Relaxed point defects in As8S9 (P2/c)

Each is one defect in a periodic cell, named by the atoms that it adds and removes. Nearby atoms may have rearranged, and its site needn't be the most stable one. Unless it was free, the lattice is the bulk crystal's, which may come from another functional.

One interstitial Co atom (As32CoS36, charge +3, atomic moments summing to 1.5 μB), loosely relaxed in r2SCAN+rVV10:
69
Lattice="7.829 0 8.9054 1.9837 9.7436 -8.9626 -1.9837 9.7436 8.9626" pbc="T T T"
As 1.352 12.188 -4.937
S 2.547 6.437 -3.313
As 4.195 9.966 -2.91
S 2.942 11.396 -1.716
As 6.4 10.082 -1.617
As 1.983 5.567 -1.323
As 1.611 15.748 -0.854
As 4.298 12.949 -0.826
As 0.367 7.473 -0.555
S 3.802 8.159 -0.129
S 5.829 11.523 0.028
As -0.101 11.965 0.525
As 5.321 6.638 0.58
S 1.614 3.043 1.155
S 1.782 12.977 1.501
Co 1.936 15.247 1.542
S 6.723 8.109 1.556
As 3.309 9.511 1.614
S 4.196 15.098 1.942
S -0.321 5.579 2.083
S -0.216 15.183 2.248
S 4.368 5.488 2.274
S -0.356 10.599 2.26
S 9.247 10.607 2.379
S 2.031 17.347 2.562
As 5.543 9.509 2.849
S 2.07 8.187 2.947
As 1.105 4.144 3.036
S 7.29 13.169 3.258
As 1.03 13.687 3.544
As 3.44 6.711 3.944
As 3.524 16.207 3.888
As -0.808 11.925 4.014
S 2.74 1.464 4.231
S 2.931 11.41 4.361
S 4.881 17.847 4.506
S 5.024 8.18 4.61
As 4.309 2.993 4.829
As 8.433 7.352 4.901
As 4.465 12.922 5.064
As 6.808 5.505 5.808
S 5.664 1.578 5.931
As 6.779 15.499 5.913
S 5.874 11.431 6.001
S 0.569 6.385 6.075
As 2.408 10.042 6.085
S 3.325 4.258 6.425
S -1.406 9.076 6.397
S 8.304 8.839 6.568
S 8.306 4.115 6.733
S 3.518 14.069 6.765
S 8.062 14.19 7.215
As 4.666 10.035 7.281
S 1.214 11.41 7.411
S 6.07 16.76 7.624
S 6.253 6.517 7.726
As 7.927 17.804 8.263
As 2.606 12.853 8.438
S 1.883 8.193 8.651
S 4.162 11.334 9.071
As 3.351 6.604 9.29
As 7.465 2.143 9.508
As 6.096 13.802 10.034
As 5.939 4.167 10.204
As 1.233 9.333 10.446
S 4.687 7.934 10.498
As 3.458 9.389 11.687
S 5.332 13.077 12.012
As 6.664 7.322 13.924

One interstitial Co atom (As32CoS36, charge +1, atomic moments summing to 1.9 μB), loosely relaxed in r2SCAN+rVV10:
69
Lattice="7.829 0 8.9054 1.9837 9.7436 -8.9626 -1.9837 9.7436 8.9626" pbc="T T T"
As 1.298 12.12 -4.929
S 2.567 6.482 -3.29
As 4.223 9.968 -2.893
S 0.535 8.906 -2.359
S 2.992 11.38 -1.655
As 6.45 10.057 -1.641
As 1.951 5.641 -1.3
As 1.639 15.725 -0.884
As 4.35 12.907 -0.732
As 0.357 7.567 -0.56
S 3.833 8.13 -0.133
S 5.887 11.443 0.045
As 5.358 6.616 0.576
S 1.567 3.011 1.194
S 1.717 12.778 1.444
Co 1.95 15.251 1.426
S 6.738 8.104 1.553
As 3.307 9.476 1.6
S 4.235 15.144 2.013
S -0.344 5.518 2.08
S -0.249 15.182 2.233
S 4.412 5.481 2.276
S 9.207 10.6 2.33
S -0.507 10.525 2.353
S 2.088 17.66 2.658
As 5.543 9.509 2.832
S 2.082 8.132 2.927
As 1.042 4.078 3.098
S 7.276 13.137 3.216
As 1.021 13.648 3.426
As 3.459 16.296 3.845
As 3.459 6.676 3.948
As -0.839 11.94 4.064
S 2.754 1.494 4.271
S 2.922 11.347 4.34
S 4.952 17.823 4.529
S 5.018 8.184 4.59
As 4.291 3.047 4.881
As 8.511 7.444 4.855
As 4.425 12.897 5.022
As 6.842 5.635 5.724
S 5.674 1.629 5.946
As 6.797 15.43 5.899
S 0.571 6.4 6.03
S 5.84 11.442 6.007
As 2.413 10.007 6.086
S 3.326 4.266 6.518
S 8.282 4.219 6.716
S 3.44 14.044 6.704
S 8.12 14.138 7.173
As 4.65 10.05 7.311
S 1.172 11.379 7.367
S 6.273 6.634 7.648
S 6.085 16.682 7.625
As 7.926 17.757 8.267
As 2.51 12.869 8.397
S 1.94 8.23 8.713
S 4.087 11.378 9.056
As 3.379 6.614 9.349
As 7.441 2.135 9.458
As 7.644 11.858 9.49
As 6.074 13.796 10.075
As 5.918 4.138 10.156
S 4.766 7.948 10.502
As 1.366 9.468 10.501
As 3.584 9.386 11.756
S 5.295 13.074 12.05
As 6.641 7.289 13.883
S 6.346 9.027 15.281

One interstitial Co atom (As32CoS36, charge -1), loosely relaxed in r2SCAN+rVV10:
69
Lattice="7.829 0 8.9054 1.9837 9.7436 -8.9626 -1.9837 9.7436 8.9626" pbc="T T T"
As 1.275 12.043 -4.927
S 2.547 6.582 -3.243
As 4.343 9.917 -2.941
S 3.054 11.255 -1.716
As 6.54 10.046 -1.631
As 1.928 5.69 -1.285
As 1.928 15.378 -0.946
As 4.272 12.896 -0.707
As 0.274 7.566 -0.542
As 0.317 17.442 -0.448
S 3.835 8.126 -0.138
S 5.916 11.384 0.05
Co 3.074 14.201 0.52
As 5.345 6.59 0.552
S 1.528 3.104 1.208
S 1.764 12.804 1.429
S 6.719 8.062 1.554
As 3.302 9.49 1.58
S 4.367 15.147 1.943
S -0.481 5.511 2.176
S -0.393 15.24 2.23
S 4.389 5.457 2.258
S -0.469 10.577 2.265
S 9.244 10.589 2.274
As 5.531 9.479 2.822
S 2.11 17.898 2.815
S 2.065 8.137 2.894
As 0.963 4.089 3.145
S 7.23 13.02 3.226
As 0.96 13.808 3.318
As 3.421 16.333 3.737
As 3.417 6.651 3.921
As -0.752 11.979 4.005
S 2.85 1.523 4.269
S 2.826 11.341 4.328
S 5.03 17.737 4.48
S 4.971 8.162 4.581
As 4.361 3.066 4.935
As 8.482 7.493 4.882
As 4.338 12.892 4.973
As 6.845 5.634 5.699
S 0.629 6.378 5.915
As 6.87 15.394 5.899
S 5.764 1.634 5.97
S 5.743 11.441 5.986
As 2.31 10.021 6.09
S 3.348 4.259 6.552
S 8.267 8.935 6.591
S 3.382 14.075 6.646
S 8.308 4.244 6.687
S -1.396 8.947 6.671
S 8.234 13.988 6.957
As 4.551 10.059 7.303
S 1.099 11.429 7.356
S 6.23 6.588 7.635
S 6.24 16.515 7.75
As 2.467 12.905 8.353
S 1.855 8.259 8.764
S 4.014 11.408 9.032
As 3.37 6.673 9.303
As 7.431 2.186 9.442
As 7.615 11.976 9.432
As 5.972 13.848 10.142
As 5.83 4.108 10.189
S 4.803 8.132 10.381
As 1.413 9.555 10.564
As 3.649 9.412 11.788
S 5.239 12.956 12.067
As 6.657 7.372 13.978

One interstitial Co atom (As32CoS36, atomic moments summing to 1.1 μB), relaxed in r2SCAN+rVV10:
69
Lattice="7.829 0 8.9054 1.9837 9.7436 -8.9626 -1.9837 9.7436 8.9626" pbc="T T T"
As 1.28 12.038 -4.96
S 2.561 6.598 -3.266
As 4.319 9.933 -2.94
S 0.503 4.256 -2.236
S 3.014 11.303 -1.747
As 6.49 10.081 -1.597
As 1.957 5.698 -1.304
As 1.901 15.356 -1.028
As 4.272 12.898 -0.782
As 0.311 7.572 -0.549
As 0.337 17.371 -0.432
S 3.817 8.168 -0.141
S 5.84 11.464 0.061
As 5.344 6.645 0.537
Co 3.063 14.198 0.578
S 1.543 3.098 1.195
S 6.719 8.116 1.541
S 1.682 12.824 1.457
As 3.284 9.498 1.605
S 4.423 15.167 1.97
S -0.434 5.52 2.177
S 4.412 5.473 2.228
S 9.233 10.591 2.235
S -0.472 10.552 2.315
S -0.449 15.22 2.258
As 5.522 9.502 2.836
S 2.113 17.865 2.798
S 2.061 8.127 2.906
As 0.993 4.076 3.137
S 7.242 13.039 3.213
As 0.907 13.8 3.362
As 3.418 16.303 3.738
As 3.448 6.654 3.899
As -0.789 11.954 4.052
S 2.845 1.518 4.26
S 2.825 11.345 4.327
S 5.003 17.733 4.502
S 4.985 8.17 4.581
As 4.356 3.065 4.904
As 8.496 7.517 4.865
As 4.344 12.885 4.977
As 6.869 5.655 5.694
S 0.643 6.342 5.894
As 6.868 15.391 5.883
S 5.725 1.66 6.011
S 5.752 11.429 5.978
As 2.314 10.024 6.088
S 3.328 4.274 6.522
S 8.293 8.947 6.585
S -1.349 8.898 6.705
S 3.398 14.072 6.651
S 8.225 13.956 6.936
As 4.558 10.051 7.294
S 1.107 11.427 7.363
S 6.26 6.6 7.635
S 6.251 16.471 7.758
As 2.481 12.902 8.358
S 1.888 8.232 8.764
S 4.022 11.392 9.032
As 3.436 6.688 9.32
As 7.446 2.199 9.414
As 7.575 11.934 9.469
As 5.868 4.135 10.185
As 5.93 13.817 10.163
S 4.821 8.128 10.426
As 1.409 9.533 10.55
As 3.626 9.409 11.809
S 5.21 12.918 12.089
As 6.664 7.361 13.975

One interstitial Co atom (As32CoS36, charge +2, atomic moments summing to 0.9 μB), loosely relaxed in r2SCAN+rVV10:
69
Lattice="7.829 0 8.9054 1.9837 9.7436 -8.9626 -1.9837 9.7436 8.9626" pbc="T T T"
As 1.305 12.102 -4.925
S 2.565 6.505 -3.312
As 4.177 9.979 -2.892
S 0.534 8.895 -2.313
S 2.96 11.422 -1.677
As 6.4 10.056 -1.63
As 1.972 5.61 -1.33
As 1.618 15.748 -0.857
As 4.346 12.935 -0.789
As 0.374 7.515 -0.541
S 3.807 8.162 -0.128
S 5.861 11.476 0.031
As 5.337 6.651 0.572
As -0.09 11.943 0.553
S 1.561 3.024 1.175
S 6.731 8.128 1.543
S 1.784 12.972 1.524
Co 1.932 15.243 1.539
As 3.307 9.51 1.611
S 4.189 15.078 1.957
S -0.345 5.525 2.111
S -0.227 15.186 2.233
S 4.408 5.504 2.273
S -0.355 10.599 2.304
S 9.197 10.605 2.31
S 2.039 17.347 2.533
As 5.549 9.533 2.833
S 2.088 8.163 2.939
As 1.043 4.063 3.098
S 7.279 13.13 3.244
As 1.001 13.705 3.555
As 3.467 6.703 3.949
As 3.501 16.197 3.889
As -0.834 11.935 4.05
S 2.726 1.468 4.248
S 2.924 11.408 4.362
S 4.86 17.832 4.521
S 5.03 8.208 4.593
As 4.298 2.999 4.836
As 8.493 7.479 4.866
As 4.457 12.92 5.069
As 6.846 5.64 5.714
S 5.653 1.574 5.927
As 6.797 15.466 5.919
S 5.866 11.439 6.02
S 0.594 6.355 6.075
As 2.409 10.034 6.083
S 3.35 4.255 6.455
S 8.301 4.204 6.661
S 3.48 14.051 6.764
S 8.089 14.164 7.221
As 4.656 10.046 7.299
S 1.19 11.384 7.405
S 6.079 16.744 7.617
S 6.284 6.592 7.661
As 7.923 17.805 8.265
As 2.537 12.862 8.444
S 1.935 8.152 8.658
S 4.117 11.354 9.073
As 3.409 6.562 9.328
As 7.424 2.161 9.452
As 6.1 13.787 10.023
As 5.905 4.158 10.189
As 1.253 9.326 10.419
S 4.714 7.921 10.54
As 3.454 9.369 11.704
S 5.326 13.079 12.002
As 6.688 7.273 13.909
S 6.407 9.033 15.279
